Relaxed structures from a DFT study of interstitial O near the interface of amorphous HfO2 on amorphous InGaZn4O7

They can include metastable forms and reference structures, such as a clean host or a free molecule. Learned potentials proposed many of the starting structures, and made any amorphous part.

A periodic cell (Ga11Hf40In11O158Zn44), relaxed in HSE06:
264
Lattice="11 0 0 0 11 0 0 0 26.5684" pbc="T T T"
O 4.35 8.647 0.086
O 10.97 7.127 0.54
O 2.925 6.488 0.601
In 1.617 2.476 0.841
O 6.781 8.89 0.77
O 9.713 9.494 0.916
Zn 7.396 7.018 1.076
Zn 0.167 10.782 1.059
O 6.123 5.514 1.337
Zn 5.478 1.787 1.419
O 1.316 4.44 1.395
Zn 2.793 8.381 1.374
O 1.841 9.982 1.617
In 7.944 10.402 1.578
O 5.179 10.899 1.577
Zn 4.372 6.069 1.928
O 10.967 1.575 2.046
Zn 10.188 7.883 2.197
Zn 3.338 10.99 2.306
Zn 5.576 8.935 2.358
O 2.777 1.891 2.469
O 7.96 1.298 2.712
O 8.945 4.054 2.689
Zn 6.966 4.385 2.653
O 8.48 7.102 2.727
O 5.568 3.062 2.804
O 4.138 7.834 2.818
Ga 9.525 2.38 2.903
Zn 1.468 5.149 3.142
O 7.102 9.625 3.436
O 3.46 5.438 3.565
O 0.166 6.51 3.642
Zn 1.151 1.789 3.741
In 3.789 3.309 3.845
O 10.283 9.143 3.932
O 7.426 1.279 4.063
In 9.089 5.657 4.146
O 4.036 10.781 4.176
Zn 5.953 10.931 4.321
O 1.726 3.559 4.372
Zn 8.324 8.632 4.543
O 10.165 1.872 4.589
O 7.148 4.788 4.62
Ga 3.597 7.039 4.612
O 2.231 8.395 4.604
Ga 0.458 7.948 4.767
Zn 10.214 10.918 4.788
Zn 6.689 2.949 4.957
O 1.333 0.277 5.133
Ga 2.808 10.038 5.261
O 4.854 2.738 5.491
O 5.13 7.454 5.511
O 8.302 7.09 5.7
O 10.147 4.934 5.84
Zn 1.154 4.685 5.902
Zn 6.493 6.106 5.95
O 8.932 10.279 6.096
Zn 9.698 3.05 6.187
O 2.502 6.09 6.238
O 6.047 10.86 6.324
O 0.131 7.893 6.566
Zn 4.721 1.326 6.719
Ga 1.238 1.351 6.68
O 7.895 2.343 6.718
Zn 5.39 8.945 6.722
Ga 7.752 0.43 6.914
O 3.365 9.434 6.936
O 0.608 3.032 6.957
In 9.553 6.504 7.343
O 2.906 1.052 7.39
Zn 10.293 9.544 7.426
O 5.638 5.151 7.472
Zn 3.759 5.374 7.595
Zn 1.95 7.63 7.623
O 0.033 0.39 7.685
O 8.106 5.248 8.248
In 6.813 3.544 8.257
O 6.373 8.254 8.272
O 5.317 2.051 8.478
Ga 2.713 10.446 8.493
O 7.696 0.18 8.722
O 10.94 5.695 8.742
Zn 0.75 3.933 8.768
O 9.431 8.374 8.761
O 1.368 9.183 8.774
O 2.716 4.164 8.925
O 3.393 6.962 8.933
Zn 3.411 2.366 9.21
Ga 0.284 0.946 9.443
In 6.7 6.304 9.389
Zn 4.674 8.336 9.413
Zn 5.789 0.534 9.582
O 4.235 10.237 9.605
O 2.088 0.78 9.812
O 10.785 2.63 9.819
In 7.705 9.261 9.789
O 5.342 4.995 10.316
In 10.932 8.977 10.332
Zn 8.268 1.31 10.444
O 7.378 3.078 10.362
Ga 10.281 5.962 10.426
O 10.136 10.927 10.398
In 3.327 5.537 10.524
O 6.122 7.934 10.74
O 8.436 6.164 10.836
O 4.085 2.079 11.064
O 0.49 7.173 11.128
O 6.916 10.957 11.083
Zn 5.589 3.352 11.359
Zn 8.409 4.299 11.542
O 8.946 8.906 11.497
In 3.369 10.99 11.54
O 10.415 4.584 11.678
Zn 10.763 2.658 11.776
O 1.611 9.845 11.93
O 2.293 4.623 12.123
O 3.701 6.968 12.098
Zn 2.05 7.993 12.191
O 9.089 1.611 12.301
Zn 9.421 10.641 12.266
Zn 2.748 2.684 12.405
Ga 5.227 7.95 12.406
Zn 8.312 7.364 12.476
O 4.742 9.714 12.567
Zn 6.375 10.799 12.944
O 1.021 1.846 12.983
Zn 0.535 5.484 13.049
O 5.131 3.991 13.219
O 6.533 7.094 13.391
O 3.75 0.921 13.478
O 8.163 4.128 13.499
Zn 3.471 5.09 13.676
Zn 1.049 10.887 13.697
O 6.54 1.625 13.794
Ga 8.257 2.303 13.843
O 1.38 7.145 13.793
Zn 6.478 5.14 13.896
O 9.537 6.684 13.856
O 10.201 9.998 13.915
Zn 10.724 8.134 14.341
O 7.154 9.641 14.332
O 2.939 3.183 14.418
O 10.905 4.275 14.618
Zn 4.078 10.267 14.632
Hf 4.806 2.254 14.691
O 4.5 8.267 14.841
O 2.163 9.76 14.91
Hf 1.107 2.701 14.989
O 9.28 1.564 15.186
Hf 9.236 5.269 15.286
Hf 2.57 7.742 15.418
Hf 8.747 10.341 15.419
O 3.077 5.776 15.473
Hf 6.499 7.892 15.507
O 0.935 0.881 15.638
O 7.218 5.923 15.565
O 4.775 0.713 16.048
O 5.06 3.781 16.083
O 8.472 8.36 16.115
O 8.138 3.79 16.205
O 0.628 7.982 16.165
O 7.552 0.476 16.608
O 10.224 10.01 16.714
O 1.804 3.325 16.818
Hf 1.282 10.267 16.876
O 5.378 6.579 17.032
Hf 3.352 4.65 17.148
O 9.752 6.02 17.064
O 5.901 9.115 17.061
Hf 8.722 2.12 17.206
O 2.883 8.779 17.202
Hf 6.562 4.755 17.342
Hf 10.099 7.998 17.486
Hf 5.835 0.082 17.683
O 10.222 3.524 18.047
O 1.892 0.685 18.118
Hf 4.472 7.963 18.167
O 10.098 1.056 18.335
O 7.232 2.879 18.326
O 2.949 6.249 18.365
Hf 0.875 2.304 18.509
O 4.871 4.308 18.517
O 7.668 5.87 18.75
O 0.394 9.292 18.678
O 8.755 8.667 18.943
O 4.683 9.915 18.988
O 7.428 0.265 19.076
O 5.092 1.519 19.242
O 2.287 3.816 19.21
Hf 9.553 5.12 19.161
O 0.158 6.669 19.203
Hf 9.298 10.623 19.585
O 5.571 7.418 19.838
Hf 4.165 3.269 20.086
Hf 1.781 5.689 20.063
Hf 7.624 7.631 20.235
Hf 7.167 2.007 20.301
O 8.604 3.638 20.397
O 0.572 2.025 20.519
Hf 1.087 8.893 20.457
Hf 4.358 0.014 20.588
O 2.654 7.562 20.707
O 2.392 10.387 20.666
O 10.886 4.66 20.766
O 8.922 1.136 20.881
O 8.938 6.386 20.94
O 5.873 3.435 21.125
O 10.823 10.396 21.059
O 3.317 1.725 21.169
O 3.492 4.958 21.235
O 8.321 9.525 21.314
O 6.136 0.554 21.497
Hf 9.954 2.755 21.574
Hf 4.664 7.378 21.685
Hf 1.558 0.839 21.875
O 4.749 9.436 21.863
O 10.925 7.959 22.036
O 6.71 7.927 22.129
O 1.346 5.885 22.337
Hf 10.17 5.887 22.453
Hf 6.666 9.98 22.634
O 5.676 5.892 22.704
O 7.821 2.552 22.75
O 1.615 3.091 22.903
Hf 9.91 9.893 22.886
O 10.805 1.13 23.024
Hf 6.474 4.068 22.984
O 1.447 9.718 23.001
Hf 2.812 4.556 23.127
O 10.23 3.937 23.226
O 8.212 5.481 23.438
O 3.548 7.406 23.375
Hf 1.51 7.681 23.434
O 4.543 3.474 23.628
O 8.26 10.888 23.604
O 2.513 0.88 23.731
O 8.815 8.287 23.803
Hf 7.087 7.09 24.101
O 5.699 0.695 24.387
Hf 0.375 2.519 24.549
O 10.938 6.747 24.469
O 6.077 8.951 24.462
Hf 7.711 1.516 24.667
Hf 4.013 1.869 24.847
O 2.422 5.7 24.791
O 10.723 9.722 24.814
Zn 9.018 4.213 24.918
O 7.068 3.569 25.006
Hf 1.803 10.439 24.97
O 9.46 2.136 25.222
O 5.583 6.181 25.295
O 2.091 8.438 25.266
Hf 3.87 7.184 25.434
O 2.269 2.958 25.482
Hf 9.841 8.096 25.646
O 10.861 4.195 25.717
O 3.616 0.057 25.841
O 8.221 6.915 25.885
O 0.82 0.9 26.056
Hf 5.54 10.201 26.05
Zn 5.808 4.433 26.249
Hf 1.063 5.639 26.358
O 7.241 0.482 26.467
O 4.833 2.744 26.471

A periodic cell (Ga11Hf40In11O158Zn44, charge -1, net moment 1 μB), relaxed in HSE06:
264
Lattice="11 0 0 0 11 0 0 0 26.5684" pbc="T T T"
O 4.391 8.62 0.108
O 10.953 7.083 0.525
O 2.93 6.5 0.624
O 6.815 8.893 0.789
In 1.489 2.475 0.887
O 9.762 9.446 0.875
Zn 7.378 7.026 1.075
Zn 0.19 10.762 1.099
O 6.115 5.505 1.314
O 1.294 4.458 1.423
Zn 2.844 8.405 1.403
Zn 5.898 1.767 1.511
In 8.011 10.417 1.532
O 5.208 10.924 1.524
O 1.905 10.016 1.591
Zn 4.379 6.076 1.942
O 10.89 1.55 2.045
O 7.883 1.362 2.212
Zn 10.177 7.846 2.184
Zn 3.397 0.086 2.272
Zn 5.591 9.02 2.368
O 2.679 1.902 2.509
O 8.899 4.047 2.735
Zn 6.949 4.417 2.66
O 8.456 7.105 2.745
Ga 9.319 2.288 2.849
O 4.191 7.848 2.834
O 5.529 3.089 2.878
Zn 1.419 5.194 3.156
O 7.122 9.689 3.447
O 3.419 5.47 3.563
O 0.123 6.548 3.646
Zn 1.021 1.832 3.752
In 3.681 3.316 3.814
O 10.258 9.168 3.922
In 9.063 5.638 4.168
O 4.065 10.791 4.167
O 1.633 3.603 4.36
Zn 5.986 10.964 4.387
O 7.303 1.391 4.516
O 10.079 1.861 4.545
Zn 8.293 8.583 4.471
O 7.081 4.858 4.635
Ga 3.596 7.07 4.598
O 2.217 8.415 4.578
Ga 0.436 7.988 4.767
Zn 10.129 10.93 4.782
Zn 6.45 3.07 4.893
O 1.32 0.298 5.131
Ga 2.798 10.067 5.228
O 4.652 2.882 5.571
O 5.096 7.478 5.552
O 8.297 7.107 5.709
Zn 1.13 4.696 5.918
O 10.123 4.938 5.861
Zn 6.478 6.155 5.989
O 8.908 10.306 6.139
Zn 9.667 3.036 6.168
O 2.478 6.101 6.259
O 5.993 10.876 6.427
O 0.121 7.917 6.567
Ga 1.238 1.347 6.684
Zn 4.704 1.385 6.715
Zn 5.354 8.978 6.75
Ga 7.73 0.472 6.933
O 7.965 2.359 6.898
O 0.587 3.021 6.95
O 3.314 9.447 6.921
O 2.9 1.069 7.421
In 9.55 6.516 7.35
Zn 10.25 9.555 7.42
O 5.644 5.18 7.518
Zn 3.753 5.361 7.578
Zn 1.958 7.645 7.608
O 0.072 0.359 7.708
In 6.838 3.559 8.282
O 8.11 5.282 8.284
O 6.358 8.257 8.286
O 5.316 2.078 8.493
Ga 2.696 10.449 8.493
O 7.691 0.166 8.749
Zn 0.735 3.931 8.754
O 10.934 5.698 8.757
O 9.428 8.371 8.772
O 1.396 9.153 8.819
O 2.703 4.163 8.923
O 3.395 6.959 8.941
Zn 3.406 2.366 9.207
In 6.671 6.309 9.397
Zn 4.658 8.34 9.422
Zn 5.784 0.524 9.546
Ga 0.284 0.942 9.454
O 4.229 10.24 9.6
O 2.084 0.773 9.837
O 10.786 2.628 9.821
In 7.69 9.257 9.794
In 10.925 8.964 10.326
Zn 8.233 1.314 10.443
O 7.37 3.093 10.393
O 5.327 5.008 10.353
Ga 10.26 5.96 10.433
O 10.142 10.915 10.405
In 3.309 5.535 10.517
O 6.101 7.935 10.755
O 8.421 6.171 10.863
O 4.068 2.09 11.073
O 6.885 10.964 11.091
O 0.464 7.169 11.162
Zn 5.576 3.353 11.363
O 8.922 8.904 11.502
In 3.365 10.992 11.535
Zn 8.393 4.312 11.568
O 10.4 4.585 11.69
Zn 10.751 2.662 11.771
O 1.614 9.844 11.953
O 2.273 4.629 12.122
O 3.687 6.945 12.131
Zn 2.045 7.993 12.205
Zn 9.408 10.645 12.244
O 9.078 1.616 12.294
Zn 2.733 2.694 12.398
Ga 5.212 7.937 12.414
Zn 8.301 7.366 12.496
O 4.716 9.698 12.578
Zn 6.349 10.796 12.937
O 1.01 1.861 12.983
Zn 0.527 5.494 13.047
O 5.132 3.99 13.23
O 6.514 7.081 13.409
O 3.747 0.915 13.479
O 8.169 4.136 13.529
Zn 3.478 5.115 13.651
Zn 1.047 10.89 13.691
O 6.54 1.623 13.796
Ga 8.254 2.309 13.838
O 1.37 7.151 13.811
Zn 6.48 5.128 13.926
O 9.525 6.694 13.889
O 10.191 10.007 13.89
Zn 10.722 8.152 14.33
O 7.127 9.631 14.317
O 2.94 3.189 14.414
O 10.907 4.296 14.639
Zn 4.069 10.261 14.633
Hf 4.802 2.25 14.683
O 4.48 8.262 14.863
O 2.156 9.755 14.924
Hf 1.109 2.715 14.983
O 9.275 1.569 15.18
Hf 9.252 5.287 15.332
Hf 2.554 7.736 15.444
Hf 8.719 10.366 15.371
O 3.082 5.773 15.463
Hf 6.477 7.882 15.51
O 0.938 0.89 15.616
O 7.233 5.923 15.59
O 4.768 0.71 16.047
O 5.077 3.773 16.077
O 8.456 8.376 16.099
O 8.166 3.8 16.239
O 0.612 7.999 16.175
O 7.532 0.49 16.573
O 10.203 10.042 16.644
O 1.807 3.33 16.815
Hf 1.267 10.29 16.865
O 5.377 6.568 17.035
O 5.893 9.109 17.049
Hf 3.37 4.634 17.13
O 9.789 6.051 17.127
Hf 8.717 2.105 17.216
O 2.854 8.776 17.237
Hf 6.567 4.74 17.363
Hf 10.046 8.063 17.447
Hf 5.84 0.079 17.675
O 10.238 3.533 18.049
O 1.911 0.705 18.088
Hf 4.463 7.947 18.177
O 10.119 1.064 18.315
O 7.231 2.87 18.335
O 2.962 6.225 18.331
Hf 0.89 2.312 18.512
O 4.873 4.277 18.518
O 0.271 9.41 18.655
O 7.666 5.835 18.765
O 8.717 8.666 18.921
O 7.47 0.278 19.034
O 4.71 9.89 18.974
O 5.081 1.49 19.229
O 2.309 3.792 19.218
Hf 9.542 5.1 19.185
O 0.3 6.863 19.352
Hf 9.344 10.606 19.562
O 5.599 7.413 19.829
Hf 4.173 3.224 20.085
Hf 1.841 5.68 20.076
Hf 7.19 1.976 20.318
Hf 7.636 7.641 20.26
O 8.64 3.621 20.374
Hf 1.044 8.764 20.361
O 0.616 1.991 20.523
O 2.729 7.566 20.642
O 2.38 10.305 20.575
Hf 4.341 10.965 20.568
O 10.934 4.665 20.72
O 8.964 1.107 20.858
O 8.982 6.391 20.925
O 5.877 3.401 21.12
O 10.856 10.333 21.055
O 3.315 1.661 21.186
O 3.558 4.99 21.193
O 8.326 9.495 21.292
O 6.144 0.505 21.447
Hf 9.996 2.72 21.566
Hf 4.67 7.36 21.666
Hf 1.571 0.712 21.843
O 4.718 9.42 21.878
O 6.703 7.93 22.134
O 10.941 7.986 22.062
O 1.388 5.934 22.312
Hf 10.222 5.874 22.446
O 7.837 2.523 22.67
O 5.697 5.862 22.673
Hf 6.617 9.985 22.668
Hf 9.872 9.851 22.842
O 10.837 1.145 22.954
O 1.715 3.254 22.986
Hf 6.52 4.048 22.973
O 1.62 9.733 23.004
Hf 2.944 4.67 23.135
O 10.277 3.935 23.18
O 8.241 5.464 23.412
O 3.546 7.295 23.359
Hf 1.52 7.717 23.448
O 8.266 10.87 23.546
O 4.6 3.474 23.669
O 2.373 0.998 23.789
O 8.806 8.263 23.792
Hf 7.096 7.054 24.091
O 5.708 0.63 24.281
Hf 0.52 2.464 24.506
O 10.954 6.715 24.455
O 6.046 8.887 24.46
Hf 7.745 1.483 24.642
O 10.774 9.642 24.722
O 2.465 5.668 24.846
Hf 4.049 1.883 24.905
Zn 9.107 4.134 24.874
O 7.145 3.548 24.968
Hf 1.831 10.439 24.986
O 9.525 2.098 25.099
O 5.587 6.126 25.273
O 2.133 8.42 25.272
Hf 3.893 7.17 25.454
O 2.368 2.897 25.624
Hf 9.847 8.07 25.633
O 10.952 4.115 25.701
O 3.65 0.017 25.77
O 8.217 6.908 25.88
Hf 5.568 10.181 26.03
O 0.804 0.86 26.054
Zn 5.865 4.383 26.234
O 7.31 0.335 26.291
Hf 1.085 5.615 26.369
O 5.066 2.601 26.481

A periodic cell (Ga11Hf40In11O158Zn44, charge -1, net moment 1 μB), relaxed in HSE06:
264
Lattice="11 0 0 0 11 0 0 0 26.5684" pbc="T T T"
O 4.404 8.603 0.134
O 10.952 7.083 0.521
O 2.929 6.516 0.647
O 6.822 8.891 0.823
In 1.496 2.469 0.898
O 9.781 9.45 0.862
Zn 7.368 7.006 1.07
Zn 0.216 10.753 1.121
O 6.103 5.469 1.321
O 1.302 4.456 1.427
Zn 2.88 8.418 1.449
Zn 5.956 1.756 1.544
In 8.032 10.422 1.538
O 5.218 10.925 1.525
O 1.935 10.026 1.628
Zn 4.392 6.095 1.953
O 7.917 1.378 2.124
O 10.908 1.548 2.057
Zn 10.154 7.862 2.188
Zn 3.424 0.113 2.297
Zn 5.631 9.046 2.426
O 2.694 1.925 2.526
O 8.901 4.054 2.725
Zn 6.949 4.397 2.676
O 8.457 7.081 2.689
Ga 9.308 2.293 2.831
O 4.243 7.849 2.889
O 5.556 3.031 2.97
Zn 1.415 5.216 3.149
O 7.136 9.749 3.49
O 3.421 5.478 3.566
O 0.121 6.564 3.648
Zn 1.007 1.861 3.756
In 3.677 3.344 3.824
O 10.272 9.199 3.917
In 9.048 5.677 4.139
O 4.077 10.818 4.197
O 1.62 3.627 4.357
Zn 6.006 0.001 4.492
O 10.046 1.891 4.548
O 7.095 4.846 4.64
Ga 3.604 7.058 4.63
O 2.225 8.415 4.565
Zn 8.316 8.775 4.643
Ga 0.435 8.005 4.764
Zn 10.135 10.967 4.784
Zn 6.46 3.057 4.934
O 1.314 0.319 5.116
O 7.208 1.358 5.076
Ga 2.789 10.076 5.219
O 4.59 2.95 5.646
O 8.295 7.16 5.67
O 5.057 7.366 5.705
Zn 1.061 4.718 5.892
O 10.073 4.976 5.871
Zn 6.531 6.106 6.034
O 8.876 10.303 6.11
Zn 9.632 3.067 6.198
O 2.401 6.126 6.241
O 0.097 7.943 6.565
O 5.853 10.761 6.588
Ga 1.234 1.352 6.675
Zn 4.704 1.361 6.711
Ga 7.661 0.616 6.784
Zn 5.31 8.921 6.826
O 0.584 3.024 6.934
O 3.211 9.409 6.924
O 5.336 4.641 7.053
O 8.174 2.451 7.271
In 9.465 6.556 7.327
O 2.887 1.065 7.425
Zn 10.184 9.57 7.39
Zn 1.983 7.726 7.534
Zn 3.608 5.329 7.566
O 0.104 0.316 7.699
O 7.594 5.53 7.976
In 6.773 3.558 8.347
O 6.317 8.245 8.403
O 5.276 2.063 8.515
Ga 2.662 10.449 8.496
O 7.684 0.172 8.659
Zn 0.645 3.886 8.737
O 9.4 8.354 8.748
O 10.656 5.559 8.751
O 2.604 4.158 8.942
O 3.429 6.915 8.904
O 1.421 9.112 8.877
Zn 3.373 2.364 9.189
Zn 5.793 0.442 9.419
Ga 0.251 0.917 9.44
Zn 4.619 8.333 9.524
In 6.696 6.411 9.629
O 4.194 10.235 9.611
O 2.048 0.777 9.839
O 10.714 2.587 9.832
In 7.697 9.313 9.755
O 5.305 4.926 10.121
Zn 8.237 1.328 10.33
In 10.903 8.932 10.3
O 7.367 3.119 10.423
O 10.105 10.875 10.374
In 3.29 5.519 10.499
Ga 10.254 5.92 10.477
O 8.406 6.109 10.886
O 6.053 7.971 10.896
O 6.904 10.969 11.039
O 4.023 2.119 11.064
O 0.486 7.129 11.105
Zn 5.556 3.334 11.327
In 3.346 0.016 11.521
O 8.915 8.86 11.473
Zn 8.41 4.251 11.637
O 10.403 4.556 11.729
Zn 10.736 2.619 11.775
O 1.608 9.842 11.956
O 2.27 4.632 12.121
O 3.679 6.939 12.102
Zn 2.032 7.989 12.178
Zn 9.371 10.625 12.215
O 9.051 1.598 12.273
Zn 2.711 2.696 12.404
Zn 8.267 7.385 12.532
Ga 5.149 7.962 12.58
O 4.7 9.754 12.599
Zn 6.376 10.786 12.886
O 0.996 1.857 12.995
Zn 0.549 5.464 13.072
O 5.133 4.002 13.178
O 6.516 7.034 13.442
O 3.702 0.953 13.471
O 8.17 4.103 13.575
Zn 3.482 5.112 13.644
Zn 1.033 10.876 13.683
O 6.525 1.604 13.777
Ga 8.248 2.267 13.836
O 1.363 7.148 13.789
O 9.515 6.674 13.889
O 10.177 9.99 13.863
Zn 6.474 5.086 13.972
Zn 10.712 8.138 14.323
O 7.146 9.602 14.274
O 2.94 3.212 14.419
Zn 4.062 10.277 14.6
Hf 4.795 2.241 14.666
O 10.921 4.288 14.654
O 4.491 8.219 14.74
O 2.167 9.75 14.914
Hf 1.119 2.705 14.991
O 9.267 1.536 15.179
Hf 9.26 5.266 15.345
Hf 2.552 7.732 15.421
Hf 8.716 10.343 15.358
O 3.084 5.774 15.453
Hf 6.487 7.85 15.523
O 0.938 0.876 15.61
O 7.247 5.898 15.619
O 4.76 0.706 16.026
O 5.091 3.779 16.044
O 8.447 8.358 16.104
O 0.617 7.971 16.158
O 8.182 3.777 16.255
O 7.52 0.464 16.557
O 10.213 10.014 16.618
O 1.818 3.318 16.822
Hf 1.273 10.284 16.859
O 5.371 6.568 17.021
O 5.852 9.104 17.007
Hf 3.376 4.629 17.118
O 9.799 6.037 17.135
Hf 8.714 2.071 17.222
O 2.869 8.759 17.206
Hf 6.579 4.713 17.373
Hf 10.059 8.049 17.448
Hf 5.83 0.069 17.664
O 1.916 0.696 18.079
O 10.24 3.51 18.052
Hf 4.454 7.924 18.185
O 10.126 1.037 18.307
O 7.224 2.848 18.332
O 2.969 6.212 18.326
Hf 0.891 2.301 18.519
O 4.87 4.252 18.502
O 0.281 9.398 18.643
O 7.665 5.807 18.759
O 8.721 8.65 18.913
O 7.474 0.272 19.016
O 4.72 9.871 18.968
O 5.074 1.474 19.218
O 2.306 3.783 19.227
Hf 9.541 5.082 19.188
O 0.311 6.862 19.35
Hf 9.342 10.59 19.562
O 5.612 7.402 19.828
Hf 4.17 3.212 20.086
Hf 1.842 5.667 20.085
Hf 7.19 1.961 20.32
Hf 7.642 7.644 20.276
O 8.643 3.605 20.366
Hf 1.049 8.751 20.356
O 0.616 1.98 20.524
O 2.743 7.561 20.622
O 2.38 10.297 20.556
Hf 4.34 10.95 20.56
O 10.937 4.659 20.719
O 8.965 1.092 20.852
O 8.983 6.381 20.924
O 10.858 10.32 21.049
O 5.877 3.386 21.117
O 3.316 1.649 21.181
O 3.567 4.986 21.188
O 8.326 9.481 21.28
O 6.144 0.49 21.437
Hf 9.993 2.706 21.573
Hf 4.674 7.351 21.665
Hf 1.575 0.695 21.842
O 4.708 9.412 21.881
O 6.697 7.933 22.142
O 10.944 7.979 22.057
O 1.396 5.934 22.309
Hf 10.227 5.866 22.451
O 7.848 2.515 22.655
O 5.706 5.849 22.665
Hf 6.596 9.988 22.692
Hf 9.866 9.833 22.835
O 10.848 1.145 22.949
O 1.738 3.275 23.009
Hf 6.531 4.036 22.973
O 1.645 9.727 22.99
Hf 2.972 4.686 23.147
O 10.286 3.929 23.177
O 8.245 5.454 23.413
O 3.543 7.257 23.354
Hf 1.52 7.717 23.452
O 8.269 10.866 23.527
O 4.614 3.468 23.679
O 2.377 1 23.785
O 8.803 8.257 23.787
Hf 7.095 7.043 24.092
O 5.717 0.609 24.262
Hf 0.542 2.458 24.508
O 10.956 6.71 24.451
O 6.03 8.866 24.472
Hf 7.756 1.464 24.65
O 10.791 9.617 24.698
Hf 4.066 1.873 24.919
Zn 9.121 4.116 24.876
O 2.476 5.656 24.872
O 7.156 3.531 24.963
Hf 1.842 10.437 24.979
O 9.539 2.087 25.087
O 5.586 6.109 25.273
O 2.155 8.421 25.264
Hf 3.896 7.167 25.467
O 2.389 2.875 25.642
Hf 9.846 8.068 25.638
O 10.969 4.105 25.702
O 3.661 0.003 25.762
O 8.211 6.909 25.873
O 0.814 0.844 26.055
Hf 5.575 10.164 26.055
Zn 5.873 4.363 26.234
O 7.334 0.279 26.254
Hf 1.087 5.615 26.382
O 5.1 2.569 26.497
